Relaxed structures: Pnma SrCaGe(100) on P21/m TiS3(10-1)

2 cells of SrCaGe(100) on 3 of TiS3(10-1), with [001] along [101]; the film is strained by +4.7% and +3.7% in the plane and −2.1% along its normal. The learned potential PET-MAD placed the film on the substrate, for up to three pairs of terminations. DFT then relaxed up to 6 Å on each side of the interface, with the rest of the substrate held and the rest of the film rigid, and the same atoms of each slab alone.

The interface (24 Ca, 24 Ge, 90 S, 24 Sr and 30 Ti atoms), relaxed in r2SCAN+rVV10:
192
Lattice="0 9.5479 0 -10.2085 0 0 0 0 60.48" pbc="T T F"
S -9.356 6.166 7.452
S -5.953 6.166 7.452
S -2.551 6.166 7.452
S -9.361 2.989 7.633
S -5.958 2.989 7.633
S -2.555 2.989 7.633
S -7.656 8.893 7.772
S -4.253 8.893 7.772
S -0.85 8.893 7.772
Ti -7.657 4.705 8.301
Ti -4.254 4.705 8.301
Ti -0.851 4.705 8.301
Ti -9.359 7.973 9.324
Ti -5.956 7.973 9.324
Ti -2.553 7.973 9.324
S -7.655 0.204 9.622
S -4.253 0.204 9.622
S -0.85 0.204 9.622
S -9.357 3.477 9.629
S -5.954 3.477 9.629
S -2.551 3.477 9.629
S -7.655 6.388 10.122
S -4.252 6.388 10.122
S -0.849 6.388 10.122
S -9.358 8.185 11.99
S -5.955 8.185 11.99
S -2.552 8.185 11.99
S -7.656 1.445 12.377
S -4.254 1.445 12.377
S -0.851 1.445 12.377
S -9.358 4.786 12.367
S -5.955 4.786 12.367
S -2.552 4.786 12.367
Ti -7.656 6.562 12.704
Ti -4.254 6.562 12.704
Ti -0.851 6.562 12.704
Ti -9.358 0.463 13.907
Ti -5.955 0.463 13.907
Ti -2.552 0.463 13.907
S -7.656 2.239 14.245
S -4.254 2.239 14.245
S -0.851 2.239 14.245
S -9.358 5.58 14.235
S -5.955 5.58 14.235
S -2.552 5.58 14.235
S -7.656 8.388 14.622
S -4.254 8.388 14.622
S -0.851 8.388 14.622
S -9.358 0.649 16.554
S -5.955 0.649 16.554
S -2.552 0.649 16.554
S -7.656 3.457 16.941
S -4.254 3.457 16.941
S -0.851 3.457 16.941
S -9.358 6.798 16.931
S -5.955 6.798 16.931
S -2.552 6.798 16.931
Ti -7.656 8.574 17.269
Ti -4.254 8.574 17.269
Ti -0.851 8.574 17.269
Ti -9.358 2.474 18.471
Ti -5.955 2.474 18.471
Ti -2.552 2.474 18.471
S -7.656 4.25 18.809
S -4.254 4.25 18.809
S -0.851 4.25 18.809
S -9.358 7.592 18.799
S -5.955 7.592 18.799
S -2.552 7.592 18.799
S -7.656 0.852 19.186
S -4.254 0.852 19.186
S -0.851 0.852 19.186
S -9.358 2.661 21.118
S -5.955 2.661 21.118
S -2.552 2.661 21.118
S -7.656 5.469 21.505
S -4.254 5.469 21.505
S -0.851 5.469 21.505
S -9.358 8.81 21.495
S -5.955 8.81 21.495
S -2.552 8.81 21.495
Ti -7.656 1.038 21.833
Ti -4.254 1.038 21.833
Ti -0.851 1.038 21.833
Ti -9.358 4.486 23.036
Ti -5.955 4.486 23.036
Ti -2.552 4.486 23.036
S -9.358 0.056 23.363
S -5.955 0.056 23.363
S -2.552 0.056 23.363
S -7.656 6.262 23.373
S -4.254 6.262 23.373
S -0.851 6.262 23.373
S -4.263 2.838 23.755
S -7.638 2.862 23.78
S -0.825 2.85 23.753
S -2.559 4.579 25.496
S -9.293 4.689 25.643
S -5.873 4.675 25.714
S -2.469 1.264 26.08
S -0.749 7.563 26.139
S -9.288 1.27 26.167
S -5.924 1.27 26.191
S -7.446 7.548 26.229
Ti -4.21 3 26.431
Ti -7.614 3.097 26.441
Ti -0.798 3.079 26.374
S -4.054 7.851 27.042
Ti -2.369 6.224 27.079
Ti -9.354 6.535 27.462
Ti -5.775 6.272 27.678
S -2.489 2.054 27.99
S -9.373 2.233 27.983
S -5.951 2.082 28.083
S -0.772 4.882 28.247
S -7.362 8.105 28.199
S -4.045 4.76 28.274
S -7.664 4.902 28.352
S -0.452 7.839 29.392
Sr -3.262 9.159 29.625
Sr -8.279 0.544 30.082
S -5.061 6.696 30.327
Ca -2.375 5.475 30.407
Ca -7.955 6.164 30.714
Ge -0.365 8.051 31.786
Ge -5.733 8.411 31.806
Ge -8.12 3.284 31.978
Ge -2.906 3.205 32.138
Ca -5.461 1.82 32.326
Ca -0.466 1.696 32.502
Sr -5.281 5.407 33.19
Sr -0.347 5.215 33.556
Sr -3.001 8.813 33.793
Sr -8.058 8.758 33.889
Ca -7.965 2.946 34.894
Ca -2.989 2.916 34.997
Ge -5.503 1.185 35.571
Ge -0.399 1.185 35.571
Ge -8.055 5.959 35.76
Ge -2.95 5.959 35.76
Ca -5.504 7.669 36.479
Ca -0.399 7.669 36.479
Sr -5.504 3.881 37.49
Sr -0.4 3.881 37.49
Sr -8.055 0.496 37.802
Sr -2.951 0.496 37.802
Ca -8.056 6.258 38.811
Ca -2.951 6.258 38.811
Ge -5.503 7.967 39.529
Ge -0.399 7.967 39.529
Ge -8.055 3.193 39.716
Ge -2.951 3.193 39.716
Ca -5.503 1.485 40.438
Ca -0.399 1.485 40.438
Sr -5.503 5.271 41.447
Sr -0.399 5.271 41.447
Sr -8.056 8.655 41.759
Sr -2.952 8.655 41.759
Ca -8.056 2.893 42.77
Ca -2.952 2.893 42.77
Ge -5.503 1.185 43.486
Ge -0.399 1.185 43.486
Ge -8.055 5.959 43.675
Ge -2.95 5.959 43.675
Ca -5.504 7.669 44.394
Ca -0.399 7.669 44.394
Sr -5.504 3.881 45.405
Sr -0.4 3.881 45.405
Sr -8.055 0.496 45.717
Sr -2.951 0.496 45.717
Ca -8.056 6.258 46.726
Ca -2.951 6.258 46.726
Ge -5.503 7.967 47.444
Ge -0.399 7.967 47.444
Ge -8.055 3.193 47.631
Ge -2.951 3.193 47.631
Ca -5.503 1.5 48.277
Ca -0.399 1.5 48.277
Sr -5.502 5.223 49.326
Sr -0.398 5.223 49.326
Sr -8.052 8.684 49.68
Sr -2.948 8.684 49.68
Ca -8.053 2.702 50.66
Ca -2.949 2.702 50.66
Ge -5.503 1.212 51.254
Ge -0.399 1.212 51.254
Ge -8.054 5.88 51.747
Ge -2.949 5.88 51.747
Ca -5.503 7.905 52.265
Ca -0.399 7.905 52.265
Sr -5.503 4.043 52.97
Sr -0.399 4.043 52.97

The strained slab of Pnma SrCaGe(100) alone (24 Ca, 24 Ge and 24 Sr atoms), relaxed in r2SCAN+rVV10:
72
Lattice="0 9.5479 0 -10.2085 0 0 0 0 35.84" pbc="T T F"
Sr -7.725 0.211 6.517
Sr -2.62 0.211 6.517
Ca -7.724 5.905 7.2
Ca -2.62 5.905 7.2
Ge -5.173 7.943 7.785
Ge -0.068 7.943 7.785
Ge -7.725 3.055 8.24
Ge -2.62 3.055 8.24
Ca -5.173 1.577 8.825
Ca -0.068 1.577 8.825
Sr -5.172 5.163 9.809
Sr -0.067 5.163 9.809
Sr -7.725 8.611 10.184
Sr -2.621 8.611 10.184
Ca -7.725 2.798 11.214
Ca -2.621 2.798 11.214
Ge -5.173 1.089 11.889
Ge -0.069 1.089 11.889
Ge -7.725 5.864 12.078
Ge -2.62 5.864 12.078
Ca -5.174 7.573 12.797
Ca -0.069 7.573 12.797
Sr -5.174 3.786 13.808
Sr -0.07 3.786 13.808
Sr -7.725 0.4 14.12
Sr -2.621 0.4 14.12
Ca -7.726 6.162 15.129
Ca -2.621 6.162 15.129
Ge -5.173 7.872 15.847
Ge -0.069 7.872 15.847
Ge -7.725 3.097 16.034
Ge -2.621 3.097 16.034
Ca -5.173 1.389 16.755
Ca -0.069 1.389 16.755
Sr -5.173 5.175 17.765
Sr -0.069 5.175 17.765
Sr -7.726 8.56 18.076
Sr -2.622 8.56 18.076
Ca -7.726 2.798 19.087
Ca -2.622 2.798 19.087
Ge -5.173 1.089 19.804
Ge -0.069 1.089 19.804
Ge -7.725 5.864 19.992
Ge -2.62 5.864 19.992
Ca -5.174 7.573 20.712
Ca -0.069 7.573 20.712
Sr -5.174 3.786 21.723
Sr -0.07 3.786 21.723
Sr -7.725 0.4 22.035
Sr -2.621 0.4 22.035
Ca -7.726 6.162 23.044
Ca -2.621 6.162 23.044
Ge -5.173 7.872 23.761
Ge -0.069 7.872 23.761
Ge -7.725 3.097 23.949
Ge -2.621 3.097 23.949
Ca -5.173 1.404 24.595
Ca -0.069 1.404 24.595
Sr -5.172 5.127 25.644
Sr -0.068 5.127 25.644
Sr -7.722 8.589 25.998
Sr -2.618 8.589 25.998
Ca -7.723 2.607 26.977
Ca -2.619 2.607 26.977
Ge -5.173 1.116 27.572
Ge -0.069 1.116 27.572
Ge -7.724 5.784 28.065
Ge -2.619 5.784 28.065
Ca -5.173 7.81 28.583
Ca -0.069 7.81 28.583
Sr -5.173 3.947 29.288
Sr -0.069 3.947 29.288
